Relaxed surfaces of SbGe7O15F (P1)

Miller indices refer to the conventional cell with roughly a = 7.2 Å, b = 7.4 Å, c = 9.3 Å, alpha = 64.2°, beta = 67.1°, gamma = 88.8°. A slab's termination, or an adsorbate's site, needn't be the most stable one. Unless it was free, the lattice is the bulk crystal's, which may come from another functional.

A (1-11) slab (3 F, 21 Ge, 45 O and 3 Sb atoms), relaxed in r2SCAN with the first 24 atoms held:
72
Lattice="9.26 0 0 -0.5253 10.3546 0 0 0 26.0265" pbc="T T F"
O 6.618 4.148 11.254
O 5.835 9.226 11.344
O 0.726 1.671 12.028
Ge 2.451 1.894 12.237
O 0.839 6.129 12.251
Ge 2.438 6.845 12.304
O 7.435 7.157 12.511
O 2.773 3.559 12.646
O 2.457 8.517 12.717
Ge 6.804 8.766 12.713
Ge 6.839 3.709 12.903
O 7.275 2.016 13.049
O 8.1 9.867 13.095
Ge 8.812 1.248 13.255
Ge 8.704 6.237 13.286
O 3.183 0.839 13.393
O 3.574 6.055 13.383
O 8.138 4.627 13.627
Ge 3.742 4.379 13.832
O 5.415 3.899 13.899
F 5.73 8.756 14.033
Sb 1.851 9.605 14.229
O 0.366 1.571 14.773
O -0.001 6.992 14.764
O 0.288 5.108 7.171
O 0.352 9.745 7.184
O 1.04 2.281 7.68
O 2.655 6.695 7.957
O 3.345 0.813 8.064
Ge 1.608 0.704 8.159
Ge 0.243 3.697 8.257
Ge 1.08 6.102 8.436
Ge -0.389 9.021 8.643
F 7.924 3.222 8.686
O 7.135 9.073 8.707
O 4.744 3.246 8.98
O 0.052 7.385 9.025
O 4.357 8.703 8.967
Ge 3.844 7.072 9.189
Ge 4.288 1.602 9.311
O 5.214 6 9.304
O 5.849 0.847 9.5
O 1.092 4.652 9.507
Ge 5.743 9.527 9.632
O 0.379 10.3 9.633
Sb 4.801 4.482 10.497
O 2.878 6.795 10.63
O 3.202 1.591 10.692
O 2.91 3.849 15.276
O 3.443 9.37 15.407
O 6.771 6.878 15.963
Ge 8.474 6.969 16.348
O 7.339 1.037 16.402
Ge 8.88 1.865 16.357
O 5.185 2.899 16.521
O 4.218 5.68 16.614
Ge 3.863 3.98 16.729
O 8.755 3.506 16.83
O 8.692 8.695 16.873
Ge 3.87 9.324 17.099
Ge 5.61 6.521 17.237
Ge 0.743 9.701 17.225
O 0.863 0.998 17.367
Ge 6.1 1.749 17.474
O -0.226 5.991 17.611
O 4.903 8.07 17.725
O 4.974 0.441 17.823
O 2.216 9.123 17.857
F 2.918 3.601 18.098
O 6.365 5.45 18.376
Sb 8.079 4.356 18.573
O 6.884 2.602 18.741

A (-111) slab (3 F, 21 Ge, 45 O and 3 Sb atoms), relaxed in r2SCAN with the first 24 atoms held:
72
Lattice="8.9023 0 0 -0.0559 10.3677 0 0 0 26.6329" pbc="T T F"
O 2.819 9.078 11.413
O 7.913 1.593 12.243
Ge 6.252 6.291 12.307
O 7.841 7.025 12.324
Ge 6.196 1.302 12.429
O 5.896 9.945 12.622
O 1.725 0.95 12.814
Ge 2.125 9.638 12.91
O 6.329 4.712 13.035
O 5.064 7.268 13.14
Ge 0.306 1.789 13.414
O 1.456 6.127 13.423
O 0.648 8.86 13.389
O 0.718 3.46 13.476
O 3.549 4.296 13.554
Ge 0.124 7.211 13.608
O 5.429 2.144 13.733
Ge 5.033 8.906 13.724
Ge 5.151 3.854 14.001
O 3.404 9.406 14.074
Sb 1.899 4.584 14.562
O 8.538 1.151 14.903
O 8.171 7.071 15.131
F 5.843 8.955 15.219
O 0.288 3.663 7.291
O 2.982 4.666 7.71
O 5.24 1.626 8.073
O 5.15 6.368 8.101
Ge 3.715 0.842 8.176
Ge 1.786 3.52 8.253
O 2.315 1.836 8.367
O 7.97 5.999 8.619
Ge 8.338 4.307 8.73
O 3.648 9.617 8.83
Ge 3.737 5.728 8.901
Ge 6.517 6.829 9.112
O 6.9 8.513 9.055
O 7.793 0.792 9.153
O 6.856 3.535 9.194
O 0.865 9.163 9.214
Ge 6.444 1.851 9.37
O 2.668 6.995 9.427
O 0.895 4.003 9.72
Ge 2.435 8.683 9.762
F 3.879 4.571 10.166
Sb 8.113 9.539 10.23
O 5.823 6.296 10.624
O 5.519 1.627 10.833
O 5.553 4.102 15.666
O 1.807 1.926 16.333
O 1.696 7.064 16.442
Ge 0.181 1.339 16.553
Ge 0.028 6.683 16.682
O 8.66 4.97 16.902
O 4.331 6.292 17.004
Ge 4.822 4.64 17.179
O -0.017 10.057 17.173
O 4.534 1.069 17.488
O 7.971 2.313 17.462
Ge 3.052 2.004 17.626
O 3.393 3.728 17.59
O 3.44 8.854 17.692
Ge 2.956 7.174 17.757
O 7.978 7.532 17.889
Ge 7.585 9.21 17.925
Ge 7.792 3.953 18.031
O 6.139 4.402 18.307
O 6.289 9.731 18.789
O 2.425 1.104 18.97
Sb 4.055 10.176 19.009
O 2.304 6.573 19.194
F 8.536 4.043 19.553

A (-111) slab (3 F, 21 Ge, 45 O and 3 Sb atoms), relaxed in r2SCAN with the first 24 atoms held:
72
Lattice="8.9023 0 0 -0.0559 10.3677 0 0 0 26.6329" pbc="T T F"
O 2.819 9.078 11.413
O 7.913 1.593 12.243
Ge 6.252 6.291 12.307
O 7.841 7.025 12.324
Ge 6.196 1.302 12.429
O 5.896 9.945 12.622
O 1.725 0.95 12.814
Ge 2.125 9.638 12.91
O 6.329 4.712 13.035
O 5.064 7.268 13.14
Ge 0.306 1.789 13.414
O 1.456 6.127 13.423
O 0.648 8.86 13.389
O 0.718 3.46 13.476
O 3.549 4.296 13.554
Ge 0.124 7.211 13.608
O 5.429 2.144 13.733
Ge 5.033 8.906 13.724
Ge 5.151 3.854 14.001
O 3.404 9.406 14.074
Sb 1.899 4.584 14.562
O 8.538 1.151 14.903
O 8.171 7.071 15.131
F 5.843 8.955 15.219
O 0.275 3.63 7.306
O 2.952 4.655 7.736
Ge 3.681 0.826 8.108
O 5.212 1.619 8.063
O 5.115 6.37 8.11
Ge 1.763 3.503 8.287
O 2.312 1.837 8.452
O 7.939 5.982 8.588
Ge 8.308 4.291 8.725
O 3.646 9.622 8.834
Ge 3.702 5.733 8.912
O 6.893 8.502 9.038
O 7.762 0.79 9.15
Ge 6.498 6.821 9.101
O 6.823 3.527 9.19
O 0.858 9.185 9.212
Ge 6.404 1.844 9.36
O 2.635 7.006 9.43
O 0.854 4.009 9.736
Ge 2.428 8.7 9.756
F 3.848 4.603 10.2
Sb 8.094 9.539 10.215
O 5.829 6.294 10.627
O 5.508 1.632 10.843
O 5.544 4.1 15.672
O 1.796 1.923 16.355
O 1.685 7.055 16.479
Ge 0.169 1.336 16.553
Ge 0.012 6.675 16.683
O 8.647 4.963 16.905
O 4.327 6.29 17.017
Ge 4.815 4.635 17.183
O -0.028 10.054 17.177
O 4.527 1.071 17.491
O 7.958 2.304 17.468
Ge 3.045 2.006 17.64
O 3.386 3.729 17.605
O 3.435 8.853 17.699
Ge 2.958 7.169 17.774
O 7.96 7.526 17.889
Ge 7.569 9.204 17.913
Ge 7.781 3.945 18.034
O 6.129 4.395 18.316
O 6.273 9.726 18.781
O 2.434 1.104 18.992
Sb 4.061 10.175 19.007
O 2.346 6.582 19.237
F 8.533 4.038 19.553
